Relaxed surfaces of Sc3AsSe2 (C2/c)

Miller indices refer to the conventional cell with roughly a = 6.7 Å, b = 11.5 Å, c = 6.7 Å, beta = 109.5°. A slab's termination, or an adsorbate's site, needn't be the most stable one. Unless it was free, the lattice is the bulk crystal's, which may come from another functional.

A (10-1) slab (8 As, 24 Sc and 16 Se atoms), relaxed in r2SCAN:
48
Lattice="7.7319 0 0 0 11.5919 0 0 0 23.284" pbc="T T F"
Se 2.9 2.865 7.373
Se 6.766 2.931 7.373
Se 6.771 6.742 7.442
As 2.892 6.795 7.375
Se 2.905 10.646 7.442
As 6.758 10.592 7.375
Sc 0.963 8.702 7.738
Sc 4.829 8.686 7.738
Sc 0.892 0.903 7.756
Sc 4.912 0.901 7.755
Sc 1.046 4.895 7.755
Sc 4.758 4.893 7.756
Sc 2.895 2.9 10.202
Sc 6.761 2.896 10.202
Sc 2.947 6.706 10.179
Sc 6.813 10.682 10.179
As 0.963 1.001 10.322
As 4.829 4.795 10.322
Sc 6.705 6.706 10.29
Se 0.96 8.661 10.339
Se 4.825 8.727 10.339
Sc 2.839 10.681 10.29
Se 4.825 0.958 10.358
Se 0.959 4.838 10.358
Se 2.89 2.931 12.945
Se 6.756 2.865 12.945
Se 2.891 6.754 12.926
Se 6.756 10.634 12.926
Sc 1.011 0.91 12.994
Sc 4.877 4.886 12.994
As 6.752 6.797 12.962
As 2.886 10.591 12.962
Sc 4.768 0.91 13.105
Sc 0.902 4.886 13.105
Sc 0.955 8.692 13.082
Sc 4.821 8.696 13.082
Sc 2.887 2.89 15.546
Sc 6.753 2.906 15.546
Sc 2.803 6.697 15.529
Sc 6.823 6.699 15.528
Sc 2.957 10.689 15.528
Sc 6.669 10.691 15.529
Se 0.944 0.946 15.842
Se 4.81 4.85 15.842
As 4.824 0.999 15.909
As 0.958 4.797 15.909
Se 0.95 8.727 15.911
Se 4.816 8.661 15.911

A (131) slab (8 As, 24 Sc and 16 Se atoms), relaxed in r2SCAN:
48
Lattice="8.6387 0 0 3.4514 10.3975 0 0 0 23.2653" pbc="T T F"
Se 1.714 0.872 7.421
As 5.157 2.625 7.405
As 8.659 4.344 7.374
Se 3.479 6.097 7.394
Se 6.906 7.838 7.38
Se 10.365 9.545 7.384
Sc 4.353 0.113 7.742
Sc 7.718 1.856 7.718
Sc 2.585 3.485 7.725
Sc 6.102 5.114 7.726
Sc 9.474 6.869 7.755
Sc 4.318 8.685 7.776
Sc 5.188 2.621 10.238
Sc 8.65 4.418 10.172
Sc 3.401 6.165 10.217
Sc 6.912 7.81 10.209
Sc 10.406 9.461 10.214
Se 4.345 0.016 10.329
Sc 1.717 0.823 10.28
Se 7.781 1.752 10.318
Se 2.589 3.482 10.324
Se 6.02 5.22 10.341
As 9.477 6.955 10.333
As 4.34 8.674 10.325
As 1.705 0.886 12.94
As 5.208 2.606 12.933
Se 8.665 4.34 12.924
Se 3.457 6.079 12.941
Se 6.903 7.809 12.947
Se 10.339 9.545 12.936
Sc 2.645 3.395 13.048
Sc 9.496 6.939 13.027
Sc 4.329 8.738 12.985
Sc 4.279 0.099 13.051
Sc 7.772 1.75 13.056
Sc 6.034 5.142 13.093
Sc 1.728 0.875 15.489
Sc 5.21 2.692 15.51
Sc 8.582 4.447 15.54
Sc 3.46 6.076 15.54
Sc 6.967 7.704 15.547
Sc 10.332 9.448 15.524
Se 4.331 8.689 15.844
Se 4.32 0.016 15.881
Se 7.779 1.723 15.885
Se 2.567 3.463 15.871
As 6.026 5.217 15.892
As 9.528 6.935 15.86
